Relaxed structures from a DFT study of an adatom of Se on free-standing monolayer InSe

They can include metastable forms and reference structures, such as a clean host or a free molecule. Learned potentials proposed many of the starting structures, and made any amorphous part.

A slab (In72Se73), relaxed in HSE06:
145
Lattice="24.2335 0 0 -12.1167 20.9868 0 0 0 21" pbc="T T F"
Se 8.053 2.342 7.227
Se 12.095 2.337 7.185
Se 16.138 2.337 7.177
Se 20.178 2.34 7.196
Se -2.012 5.829 7.205
Se 10.078 5.837 7.214
Se 14.114 5.842 7.181
Se 18.161 5.841 7.178
Se -4.028 9.329 7.176
Se 0.018 9.303 7.229
Se 4.049 9.307 7.243
Se 8.078 9.327 7.241
Se 12.101 9.34 7.214
Se 16.14 9.342 7.185
Se -6.041 12.822 7.177
Se -1.999 12.814 7.202
Se 2.043 12.811 7.219
Se 6.081 12.826 7.243
Se 14.115 12.841 7.229
Se -4.027 16.315 7.213
Se 0.019 16.31 7.202
Se 4.068 16.319 7.229
Se -2.008 19.806 7.177
Se 2.023 19.81 7.175
Se 6.063 19.813 7.205
Se 4.017 2.295 7.34
Se 2.019 5.786 7.284
Se 6.046 5.806 7.266
Se 10.111 12.847 7.268
Se -8.083 16.333 7.295
Se 8.115 16.344 7.283
Se 12.138 16.359 7.341
Se -6.069 19.819 7.294
Se -0.007 2.259 7.441
Se 10.157 19.863 7.441
Se -10.124 19.836 7.466
In 12.125 -0.001 8.426
In 16.148 0.004 8.432
In 14.119 3.507 8.43
In 18.151 3.511 8.437
In 16.139 7.005 8.43
In 20.186 7 8.432
In -6.054 10.486 8.427
In 8.121 0.003 8.456
In 20.142 0.039 8.5
In 6.053 3.484 8.539
In 10.088 3.502 8.462
In 22.153 3.523 8.499
In -0.007 6.979 8.502
In 4.034 6.984 8.517
In 8.07 6.993 8.493
In 12.104 7.002 8.457
In -2.013 10.479 8.454
In 2.029 10.483 8.484
In 6.061 10.491 8.495
In 10.095 10.5 8.494
In 14.127 10.498 8.462
In -4.024 13.974 8.453
In 0.019 13.98 8.46
In 4.052 13.987 8.484
In 8.084 14.001 8.518
In 12.125 14.001 8.542
In 16.174 13.952 8.458
In -6.023 17.468 8.511
In -1.998 17.483 8.453
In 2.034 17.489 8.454
In 6.069 17.502 8.502
In 2.02 3.491 8.605
In -10.07 17.468 8.624
In 10.103 17.49 8.604
In -8.046 20.974 8.623
In -12.097 20.975 8.819
In 8.211 0.002 11.244
In 12.145 0.002 11.224
In 16.11 0.012 11.231
In 14.111 3.514 11.228
In 18.121 3.528 11.237
In 16.129 7.008 11.228
In 20.16 7.029 11.231
In 18.186 10.467 11.225
In 16.219 13.875 11.245
In 20.033 0.056 11.282
In 6.044 3.475 11.342
In 10.092 3.506 11.261
In 22.083 3.61 11.281
In -0.017 6.991 11.304
In 4.032 6.992 11.316
In 8.07 6.991 11.293
In 12.103 7.003 11.256
In -2.012 10.478 11.254
In 2.029 10.487 11.282
In 6.059 10.492 11.294
In 10.096 10.5 11.293
In 14.126 10.493 11.262
In -4.005 13.954 11.254
In 0.025 13.976 11.258
In 4.049 13.985 11.282
In 8.077 13.997 11.317
In 12.128 14.014 11.344
In -5.962 17.432 11.303
In -1.971 17.477 11.254
In 2.036 17.489 11.253
In 6.053 17.504 11.304
In 1.985 3.5 11.398
In -9.99 17.335 11.423
In 10.077 17.516 11.397
In -7.892 20.97 11.422
In 24.066 0.097 11.643
Se 8.105 2.315 12.538
Se 12.114 2.329 12.491
Se 16.114 2.345 12.485
Se 20.102 2.385 12.543
Se 10.101 5.829 12.527
Se 14.124 5.836 12.496
Se 18.143 5.858 12.486
Se -4.044 9.335 12.506
Se 0.001 9.334 12.53
Se 8.079 9.325 12.545
Se 12.118 9.324 12.528
Se 16.156 9.33 12.491
Se -6 12.758 12.52
Se -1.988 12.803 12.511
Se 2.031 12.818 12.532
Se 14.164 12.809 12.539
Se -3.948 16.27 12.533
Se 0.034 16.306 12.51
Se 4.033 16.317 12.53
Se -1.932 19.803 12.519
Se 2.011 19.82 12.505
Se 4.028 2.314 12.644
Se -0.166 2.564 12.615
Se 6.058 5.824 12.564
Se -2.089 5.918 12.551
Se 2.011 5.862 12.591
Se 4.043 9.331 12.553
Se 6.056 12.819 12.553
Se 10.101 12.826 12.565
Se -7.917 16.141 12.556
Se 8.045 16.314 12.592
Se 12.125 16.34 12.645
Se -5.82 19.772 12.554
Se 5.947 19.836 12.551
Se 9.816 19.847 12.615
Se -9.197 19.3 13.039
Se -11.082 20.394 13.825

A slab (In72Se73, charge -1, net moment 1 μB), relaxed in HSE06:
145
Lattice="24.2335 0 0 -12.1167 20.9868 0 0 0 21" pbc="T T F"
Se 8.075 2.305 7.217
Se 12.114 2.312 7.203
Se 16.159 2.312 7.203
Se 20.198 2.305 7.217
Se -2.013 5.846 7.165
Se 2.02 5.846 7.199
Se 6.052 5.847 7.165
Se 10.092 5.808 7.173
Se 14.136 5.804 7.169
Se 18.181 5.808 7.173
Se -4.032 9.336 7.163
Se 8.071 9.336 7.163
Se 12.113 9.31 7.166
Se 16.159 9.31 7.166
Se 0.001 9.351 7.19
Se 4.039 9.352 7.19
Se -6.055 12.833 7.193
Se 10.094 12.833 7.193
Se 14.137 12.807 7.185
Se -2.031 12.853 7.218
Se 2.02 12.853 7.207
Se 6.07 12.853 7.217
Se -0.012 16.342 7.232
Se 4.051 16.342 7.232
Se 2.02 19.821 7.23
Se 0.007 2.324 7.284
Se 4.032 2.324 7.284
Se -4.076 16.344 7.271
Se 8.114 16.344 7.271
Se -6.1 19.82 7.33
Se -2.046 19.821 7.256
Se 6.085 19.821 7.257
Se 10.139 19.821 7.331
Se -8.143 16.352 7.432
Se 12.183 16.352 7.431
Se -10.097 19.79 7.454
In 6.083 3.532 8.444
In 14.136 3.483 8.445
In 22.19 3.532 8.445
In -4.042 7.003 8.414
In -0.006 7.017 8.44
In 4.045 7.017 8.44
In 8.081 7.003 8.414
In 12.117 6.976 8.418
In 16.156 6.976 8.418
In -2.028 10.506 8.442
In 2.02 10.516 8.448
In 6.067 10.506 8.441
In 10.098 10.484 8.419
In 14.136 10.466 8.425
In 18.175 10.484 8.42
In 8.064 0.002 8.531
In 20.209 0.002 8.532
In 2.02 3.54 8.498
In 10.097 3.487 8.45
In 18.176 3.487 8.45
In 12.125 13.927 8.488
In 16.148 13.926 8.489
In -4.056 13.994 8.49
In -0.003 14.005 8.472
In 4.042 14.005 8.472
In 8.096 13.994 8.49
In -2.031 17.489 8.506
In 2.019 17.492 8.484
In 6.07 17.49 8.506
In -0.005 20.981 8.483
In 4.045 20.981 8.483
In -0.003 0.034 8.614
In 4.043 0.033 8.614
In -6.062 17.492 8.593
In 10.101 17.492 8.592
In -10.097 17.514 8.808
In 14.136 3.483 11.247
In 6.128 3.611 11.234
In 22.145 3.611 11.235
In -0.014 7.044 11.244
In 4.053 7.044 11.244
In 8.095 7.018 11.214
In 12.119 6.966 11.219
In 16.154 6.966 11.219
In 20.177 7.018 11.214
In 10.087 10.447 11.22
In 14.136 10.434 11.228
In 18.186 10.447 11.22
In -2.028 10.508 11.244
In 2.02 10.522 11.248
In 6.067 10.507 11.243
In 10.101 3.489 11.252
In 18.171 3.489 11.252
In 2.02 3.611 11.293
In 12.087 13.821 11.272
In 16.186 13.822 11.273
In -4.05 13.979 11.296
In 0 14.002 11.273
In 4.039 14.002 11.273
In 8.089 13.979 11.295
In -2.025 17.485 11.308
In 2.02 17.491 11.285
In 6.064 17.486 11.307
In -4.066 20.984 11.337
In -0.007 20.981 11.285
In 4.046 20.981 11.285
In 8.106 20.984 11.337
In -0.075 0.165 11.418
In 4.114 0.163 11.418
In -6.072 17.46 11.388
In 10.11 17.46 11.387
In 14.135 17.305 11.64
Se 12.118 2.336 12.518
Se 16.154 2.336 12.518
Se 8.077 2.364 12.53
Se 20.196 2.364 12.53
Se -0.077 2.562 12.544
Se 4.116 2.562 12.543
Se 10.095 5.83 12.482
Se 14.136 5.817 12.486
Se 18.178 5.83 12.482
Se -2.048 5.915 12.51
Se 2.019 5.937 12.524
Se 6.087 5.915 12.51
Se -4.036 9.32 12.495
Se 8.075 9.32 12.495
Se 12.109 9.285 12.476
Se 16.164 9.286 12.477
Se -0.003 9.366 12.501
Se 4.042 9.366 12.501
Se -6.017 12.721 12.542
Se 10.056 12.721 12.541
Se 14.136 12.719 12.537
Se -2.012 12.823 12.521
Se 2.02 12.838 12.523
Se 6.051 12.823 12.521
Se 0.006 16.324 12.544
Se 4.033 16.324 12.544
Se 2.02 19.823 12.537
Se -7.961 16.066 12.604
Se 11.999 16.065 12.603
Se -4.015 16.299 12.583
Se 8.054 16.299 12.582
Se -6.077 19.818 12.639
Se -2.023 19.823 12.557
Se 6.062 19.823 12.557
Se 10.118 19.817 12.639
Se -10.097 20.858 13.047
Se -10.096 18.68 13.837

A slab (In72Se73, charge -1, net moment 1 μB), relaxed in HSE06:
145
Lattice="24.2335 0 0 -12.1167 20.9868 0 0 0 21" pbc="T T F"
Se 8.065 2.297 7.144
Se 12.11 2.312 7.137
Se 16.158 2.315 7.142
Se -2.017 5.844 7.109
Se 2.01 5.844 7.125
Se 6.043 5.827 7.103
Se 10.084 5.803 7.112
Se 14.131 5.806 7.106
Se 18.176 5.811 7.113
Se -4.036 9.34 7.101
Se 0 9.344 7.127
Se 4.037 9.343 7.121
Se 8.065 9.316 7.101
Se 12.111 9.31 7.101
Se 16.158 9.312 7.098
Se -6.058 12.838 7.134
Se -2.02 12.845 7.142
Se 2.025 12.847 7.139
Se 6.069 12.846 7.145
Se 10.078 12.812 7.105
Se 14.149 12.812 7.105
Se 4.01 2.324 7.188
Se 20.194 2.306 7.156
Se -4.054 16.335 7.189
Se 0.003 16.337 7.16
Se 4.059 16.341 7.164
Se 8.11 16.348 7.196
Se -6.095 19.801 7.237
Se -2.038 19.819 7.184
Se 2.03 19.821 7.163
Se 6.1 19.825 7.195
Se 0.002 2.288 7.276
Se 12.131 16.327 7.266
Se -8.108 16.357 7.285
Se 10.181 19.848 7.334
Se -10.11 19.786 7.362
In 2.026 3.534 8.436
In 6.048 3.498 8.377
In 10.079 3.476 8.382
In 14.13 3.483 8.38
In 18.178 3.488 8.39
In 22.19 3.524 8.392
In -4.044 7.007 8.352
In -0.003 7.008 8.381
In 4.037 7.003 8.371
In 8.064 6.983 8.356
In 12.107 6.977 8.353
In 16.151 6.983 8.353
In -2.026 10.505 8.375
In 2.022 10.508 8.38
In 6.065 10.499 8.371
In 10.088 10.479 8.353
In 14.136 10.482 8.351
In 18.169 10.494 8.357
In 12.114 13.939 8.377
In -4.046 13.995 8.412
In 0.002 14.001 8.4
In 4.048 14.002 8.402
In 8.099 13.997 8.41
In 16.145 13.977 8.413
In -2.025 17.485 8.43
In 2.029 17.49 8.415
In 6.08 17.491 8.442
In -0.004 20.977 8.412
In 4.056 20.98 8.418
In 20.222 0.007 8.485
In -6.061 17.486 8.507
In 10.119 17.48 8.52
In -4.072 20.972 8.451
In 4.034 0.016 8.577
In 0.072 0.005 8.662
In 14.119 17.47 8.69
In -4.066 7.04 11.15
In 14.135 10.459 11.15
In 6.048 3.507 11.167
In 10.076 3.475 11.181
In 14.126 3.483 11.178
In 18.169 3.493 11.189
In 2.03 3.579 11.228
In 22.131 3.625 11.174
In -0.008 7.027 11.182
In 4.046 7.022 11.172
In 8.063 6.98 11.154
In 12.105 6.97 11.15
In 16.145 6.979 11.151
In -2.025 10.506 11.173
In 2.025 10.513 11.178
In 6.068 10.5 11.17
In 10.078 10.453 11.15
In 18.17 10.484 11.155
In 12.099 13.87 11.16
In 16.162 13.933 11.203
In -4.039 13.981 11.213
In 0.007 13.999 11.2
In 4.051 14 11.2
In 8.103 13.988 11.213
In -2.011 17.483 11.228
In 2.035 17.489 11.213
In 6.086 17.489 11.241
In -0.004 20.975 11.211
In 4.058 20.98 11.217
In 20.244 0.006 11.283
In -6.047 17.458 11.306
In 10.159 17.465 11.315
In -4.088 20.968 11.253
In -8.249 20.789 11.417
In 0.036 0.172 11.494
In -10.005 17.607 11.562
Se 12.109 2.332 12.442
Se 16.147 2.338 12.447
Se 4.051 2.381 12.415
Se 6.054 5.846 12.426
Se 10.086 5.819 12.411
Se 14.128 5.821 12.414
Se 18.168 5.841 12.412
Se -2.064 5.937 12.445
Se -4.048 9.346 12.425
Se 8.067 9.299 12.417
Se 12.109 9.295 12.398
Se 16.156 9.299 12.405
Se 0 9.36 12.428
Se 4.047 9.353 12.426
Se 10.074 12.736 12.447
Se 14.136 12.749 12.438
Se -2.004 12.819 12.448
Se 2.029 12.833 12.447
Se 6.065 12.82 12.441
Se 8.06 2.344 12.453
Se 20.184 2.376 12.477
Se -0.096 2.623 12.496
Se 2.024 5.92 12.459
Se -6.038 12.77 12.45
Se 12.088 16.112 12.456
Se -3.987 16.287 12.503
Se 0.022 16.32 12.467
Se 4.048 16.322 12.47
Se 8.078 16.303 12.502
Se -2.015 19.819 12.473
Se 2.029 19.822 12.463
Se 6.07 19.825 12.492
Se -7.971 16.167 12.55
Se -6.041 19.784 12.573
Se 10.124 19.821 12.572
Se -10.187 20.889 13.357
Se -10.592 18.672 13.902

A slab (In72Se73, charge -2), relaxed in HSE06:
145
Lattice="24.2335 0 0 -12.1167 20.9868 0 0 0 21" pbc="T T F"
Se 4.006 2.326 7.041
Se 8.055 2.3 7.038
Se 12.108 2.318 7.025
Se 16.16 2.32 7.037
Se -2.012 5.832 7.011
Se 2.009 5.832 7.029
Se 6.044 5.82 7.009
Se 10.082 5.806 7.009
Se 14.13 5.812 7.002
Se 18.176 5.814 7.011
Se -4.032 9.334 6.992
Se 0.005 9.333 7.022
Se 4.041 9.336 7.013
Se 8.068 9.313 7
Se 12.111 9.314 6.995
Se 16.156 9.317 6.988
Se -6.051 12.833 7.016
Se -2.01 12.837 7.023
Se 2.033 12.841 7.027
Se 6.072 12.842 7.031
Se 10.079 12.811 6.994
Se 14.149 12.826 6.996
Se 0.017 16.334 7.037
Se 2.039 19.824 7.048
Se 20.2 2.307 7.059
Se -4.042 16.333 7.064
Se 4.07 16.342 7.052
Se 12.125 16.331 7.099
Se -8.091 16.361 7.102
Se 8.116 16.355 7.085
Se -6.096 19.799 7.082
Se -2.029 19.821 7.06
Se 6.112 19.831 7.09
Se 0.01 2.251 7.236
Se -10.09 19.77 7.322
Se 10.217 19.867 7.284
In -4.036 7.003 8.247
In 12.102 6.984 8.248
In 16.15 6.992 8.247
In -6.062 10.5 8.244
In 10.089 10.49 8.248
In 14.135 10.503 8.24
In 2.054 3.509 8.345
In 6.013 3.473 8.278
In 10.066 3.47 8.273
In 14.127 3.485 8.271
In 18.185 3.488 8.288
In 22.204 3.51 8.306
In 0.003 6.995 8.283
In 4.035 6.993 8.268
In 8.057 6.979 8.258
In -2.021 10.501 8.263
In 2.027 10.501 8.27
In 6.066 10.498 8.262
In -8.08 14.026 8.276
In -4.042 13.999 8.287
In 0.007 14 8.281
In 4.056 14.002 8.287
In 8.106 14.004 8.293
In 12.112 13.984 8.26
In -2.02 17.485 8.302
In 2.036 17.491 8.297
In 6.095 17.493 8.333
In -4.098 20.951 8.316
In -0.005 20.977 8.293
In 4.065 20.98 8.306
In 20.24 0.005 8.393
In -6.081 17.495 8.361
In 10.155 17.47 8.408
In 4.071 0.04 8.561
In 14.127 17.404 8.673
In -11.978 20.952 8.663
In -4.066 7.048 11.044
In 12.097 6.98 11.045
In 16.139 6.995 11.043
In 10.084 10.476 11.046
In 14.131 10.493 11.038
In 18.167 10.502 11.041
In 12.115 13.972 11.049
In 5.973 3.435 11.075
In 2.052 3.539 11.141
In 10.054 3.469 11.07
In 14.117 3.488 11.068
In 18.168 3.498 11.087
In 22.13 3.627 11.083
In -0.001 7.014 11.085
In 4.044 7.008 11.069
In 8.049 6.967 11.055
In -2.021 10.504 11.061
In 2.031 10.506 11.068
In 6.071 10.499 11.061
In -8.08 13.998 11.072
In -4.037 13.983 11.086
In 0.011 13.998 11.081
In 4.059 14 11.086
In 8.111 13.997 11.097
In -2 17.486 11.099
In 2.042 17.489 11.095
In 6.1 17.491 11.131
In -4.124 20.949 11.119
In -0.012 20.974 11.09
In 4.056 20.981 11.105
In 20.243 0.009 11.188
In -6.034 17.46 11.173
In 10.192 17.466 11.208
In -8.431 20.545 11.393
In 0.06 0.158 11.52
In -9.854 17.857 11.579
Se 4.01 2.282 12.332
Se 8.045 2.326 12.33
Se 12.1 2.332 12.325
Se 16.138 2.342 12.336
Se 6.044 5.813 12.31
Se 10.084 5.816 12.304
Se 14.123 5.828 12.304
Se -2.071 5.95 12.347
Se 18.161 5.852 12.303
Se 4.051 9.349 12.318
Se 8.072 9.301 12.306
Se 12.112 9.307 12.289
Se 16.151 9.317 12.292
Se -4.052 9.358 12.312
Se 0.004 9.359 12.318
Se -6.046 12.79 12.318
Se -1.999 12.819 12.328
Se 2.034 12.832 12.329
Se 6.071 12.821 12.326
Se 10.095 12.768 12.324
Se 14.138 12.786 12.307
Se 12.147 16.198 12.35
Se 0.032 16.319 12.346
Se -2.018 19.819 12.34
Se 2.024 19.823 12.345
Se 20.172 2.385 12.384
Se -0.102 2.66 12.416
Se 2.028 5.91 12.358
Se -3.964 16.283 12.369
Se 4.053 16.322 12.353
Se 8.086 16.304 12.387
Se 6.056 19.827 12.387
Se -7.925 16.183 12.474
Se -6.027 19.761 12.46
Se 10.08 19.807 12.492
Se -10.353 20.919 13.537
Se -10.71 18.686 14.012

A slab (In72Se73, charge +2), relaxed in rev-vdW-DF2:
145
Lattice="24.2958 0 0 -12.1479 21.0408 0 0 0 21" pbc="T T F"
Se 20.17 2.385 7.141
Se -9.996 19.8 7.067
Se 16.147 2.34 7.226
Se -0.027 2.418 7.16
Se -2.036 5.899 7.232
Se 18.196 5.889 7.228
Se -8.066 16.337 7.24
Se -6.034 19.858 7.241
Se 6.021 19.854 7.225
Se 10.043 19.858 7.159
Se 4.047 2.345 7.316
Se 8.086 2.341 7.272
Se 12.12 2.338 7.254
Se 6.067 5.852 7.303
Se 10.106 5.853 7.279
Se 14.148 5.86 7.25
Se 4.051 9.344 7.316
Se -4.05 9.369 7.264
Se 0.011 9.351 7.292
Se 8.089 9.357 7.307
Se 12.132 9.363 7.279
Se 16.184 9.375 7.256
Se 2.039 12.848 7.299
Se -6.066 12.856 7.261
Se -2.009 12.85 7.272
Se 6.08 12.859 7.314
Se 10.114 12.86 7.3
Se 14.164 12.867 7.271
Se -4.023 16.349 7.251
Se 0.013 16.354 7.27
Se 4.054 16.355 7.287
Se 12.142 16.362 7.311
Se -2.02 19.866 7.26
Se 2.008 19.864 7.26
Se 2.029 5.843 7.366
Se 8.102 16.361 7.358
In -12.081 21.005 8.114
In 20.169 0.059 8.414
In 22.183 3.543 8.42
In 16.157 0.016 8.537
In 1.989 3.476 8.53
In 14.133 3.524 8.537
In 18.145 3.552 8.488
In 16.163 7.039 8.539
In 20.212 7.041 8.543
In -10.068 17.522 8.501
In -6.039 17.514 8.533
In 10.131 17.578 8.522
In -8.06 20.999 8.503
In 8.123 0 8.556
In 12.14 0.005 8.554
In 6.106 3.525 8.589
In 10.116 3.514 8.562
In -0.03 7.037 8.588
In 4.081 7.031 8.626
In 8.103 7.02 8.593
In 12.134 7.022 8.564
In -2.026 10.525 8.571
In 2.027 10.522 8.601
In 6.074 10.52 8.608
In 10.12 10.513 8.592
In 14.163 10.522 8.563
In 18.213 10.525 8.557
In -8.086 14.006 8.556
In -4.037 14.017 8.555
In 0.006 14.023 8.573
In 4.049 14.024 8.598
In 8.099 13.991 8.62
In 12.148 13.99 8.587
In -2.01 17.528 8.554
In 2.02 17.533 8.566
In 6.039 17.548 8.58
In -11.824 20.865 10.882
In 20.037 0.164 11.216
In 22.028 3.603 11.223
In 14.131 3.525 11.346
In 18.106 3.574 11.298
In 16.16 7.041 11.348
In -10.053 17.491 11.315
In -6.03 17.508 11.341
In -8.024 21.001 11.318
In 12.145 0.004 11.363
In 16.153 0.018 11.351
In 6.146 3.524 11.397
In 10.131 3.513 11.373
In 2.233 3.564 11.385
In -0.02 7.015 11.391
In 4.09 7.035 11.434
In 8.11 7.019 11.404
In 12.138 7.02 11.373
In 20.208 7.043 11.356
In -2.023 10.519 11.38
In 2.023 10.519 11.41
In 6.075 10.52 11.42
In 10.124 10.508 11.403
In 14.17 10.511 11.374
In 18.216 10.521 11.367
In -8.079 14.001 11.364
In -4.033 14.015 11.364
In 0.006 14.024 11.382
In 4.05 14.03 11.407
In 8.1 13.982 11.429
In 12.169 13.957 11.395
In 10.177 17.323 11.377
In -2.006 17.526 11.363
In 2.027 17.533 11.375
In 6.063 17.55 11.383
In -4.016 21.036 11.364
Se -0.158 2.168 12.31
Se 10.19 20.092 12.292
Se 16.163 2.356 12.633
Se 20.14 2.397 12.614
Se -2.059 5.816 12.647
Se 18.188 5.864 12.636
Se -8.069 16.358 12.642
Se -6.051 19.849 12.643
Se -10.107 19.863 12.589
Se 6.082 19.914 12.641
Se 4.109 2.279 12.674
Se 8.124 2.319 12.684
Se 12.143 2.337 12.662
Se 2.015 5.827 12.698
Se 6.09 5.836 12.717
Se 10.129 5.84 12.68
Se 14.164 5.849 12.654
Se -0.008 9.333 12.691
Se 12.154 9.349 12.68
Se -4.055 9.351 12.666
Se 4.045 9.357 12.723
Se 8.101 9.351 12.704
Se 16.195 9.357 12.664
Se 14.2 12.847 12.683
Se -6.06 12.854 12.664
Se -2.018 12.851 12.672
Se 2.025 12.86 12.693
Se 6.068 12.861 12.72
Se 10.139 12.85 12.714
Se 12.227 16.344 12.671
Se -4.03 16.354 12.657
Se 0.011 16.364 12.67
Se 4.062 16.382 12.686
Se 8.108 16.382 12.692
Se -2.012 19.862 12.662
Se 2.023 19.876 12.662
Se 23.209 0.615 13.933

A slab (In72Se73, charge +1, net moment 1 μB), relaxed in rev-vdW-DF2:
145
Lattice="24.2958 0 0 -12.1479 21.0408 0 0 0 21" pbc="T T F"
Se 0 2.345 6.931
Se 4.056 2.349 6.923
Se 8.102 2.341 6.922
Se 12.148 2.339 6.924
Se 16.195 2.341 6.923
Se 20.24 2.348 6.924
Se -2.025 5.848 6.925
Se 2.025 5.848 6.925
Se 6.073 5.848 6.925
Se 10.123 5.845 6.927
Se 14.173 5.845 6.927
Se 18.223 5.848 6.925
Se -4.046 9.35 6.926
Se 4.046 9.35 6.926
Se 8.095 9.348 6.933
Se 16.201 9.348 6.934
Se 0 9.351 6.925
Se 12.148 9.351 6.94
Se 10.089 12.838 6.89
Se 14.206 12.838 6.89
Se -6.066 12.855 6.932
Se -2.021 12.855 6.925
Se 2.021 12.855 6.925
Se 6.066 12.855 6.931
Se -8.055 16.352 6.874
Se -4.035 16.363 6.919
Se 0 16.363 6.923
Se 4.036 16.363 6.919
Se 8.056 16.351 6.875
Se 12.149 16.384 6.939
Se -10.112 19.914 6.874
Se -6.067 19.875 6.927
Se -2.021 19.873 6.921
Se 2.022 19.873 6.922
Se 6.068 19.875 6.928
Se 10.112 19.914 6.875
In 12.148 13.988 8.084
In -10.059 17.57 8.102
In 10.061 17.569 8.101
In 0 0.003 8.19
In 4.064 0.018 8.206
In 8.112 0.007 8.214
In 12.148 0.003 8.215
In 16.184 0.007 8.215
In 20.233 0.017 8.207
In -2.031 3.517 8.215
In 2.031 3.517 8.214
In 6.084 3.513 8.216
In 10.126 3.505 8.217
In 14.17 3.505 8.217
In 18.212 3.513 8.216
In -4.049 7.014 8.219
In 0 7.016 8.217
In 4.049 7.014 8.218
In 8.097 7.004 8.218
In 12.148 7 8.22
In 16.198 7.004 8.219
In -6.064 10.513 8.219
In -2.021 10.519 8.218
In 2.021 10.519 8.218
In 6.064 10.513 8.219
In 10.115 10.506 8.218
In 14.18 10.506 8.219
In -8.084 14.032 8.2
In -4.035 14.029 8.216
In 0 14.027 8.217
In 4.035 14.029 8.216
In 8.084 14.031 8.2
In -6.048 17.535 8.205
In -2.015 17.539 8.214
In 2.016 17.538 8.214
In 6.048 17.535 8.205
In 12.146 13.739 10.891
In -9.856 17.657 10.899
In 9.856 17.655 10.899
In 4.073 0.029 11.019
In 8.114 0.008 11.021
In 12.148 0.003 11.023
In 16.183 0.007 11.021
In 20.224 0.028 11.02
In -2.027 3.512 11.021
In 2.028 3.512 11.021
In 6.085 3.513 11.023
In 10.126 3.504 11.025
In 14.17 3.504 11.025
In 18.211 3.513 11.023
In -4.047 7.012 11.026
In 0 7.014 11.024
In 4.047 7.012 11.026
In 8.096 7.001 11.026
In 12.148 6.998 11.027
In 16.2 7.001 11.026
In -6.063 10.514 11.025
In -2.021 10.518 11.025
In 2.021 10.518 11.025
In 6.063 10.514 11.025
In 10.107 10.49 11.031
In 14.188 10.491 11.032
In -8.09 14.031 11.009
In -4.038 14.026 11.022
In 0 14.026 11.025
In 4.038 14.026 11.022
In 8.089 14.029 11.01
In -6.029 17.535 11.018
In -2.012 17.539 11.021
In 2.012 17.539 11.021
In 6.029 17.534 11.018
In 12.148 21.031 10.999
Se 12.15 16.392 11.828
Se 0 2.318 12.295
Se 4.054 2.348 12.316
Se 8.101 2.339 12.317
Se 12.148 2.338 12.317
Se 16.196 2.339 12.318
Se 20.242 2.347 12.316
Se -2.022 5.841 12.317
Se 2.022 5.841 12.316
Se 6.072 5.845 12.32
Se 10.122 5.842 12.318
Se 14.174 5.842 12.318
Se 18.224 5.844 12.32
Se 0 9.349 12.318
Se 4.046 9.35 12.319
Se 8.089 9.344 12.318
Se 12.147 9.348 12.311
Se 16.207 9.344 12.318
Se -4.046 9.35 12.319
Se -6.08 12.863 12.304
Se -2.024 12.856 12.317
Se 2.024 12.855 12.317
Se 6.079 12.862 12.305
Se 10.115 12.853 12.321
Se 14.179 12.855 12.321
Se -8.068 16.363 12.329
Se -4.033 16.363 12.319
Se 0 16.363 12.318
Se 4.033 16.362 12.319
Se 8.068 16.362 12.329
Se -10.113 19.875 12.309
Se -6.068 19.872 12.303
Se -2.022 19.872 12.316
Se 2.022 19.872 12.316
Se 6.069 19.872 12.303
Se 10.114 19.874 12.309
Se 12.151 16.165 14.126
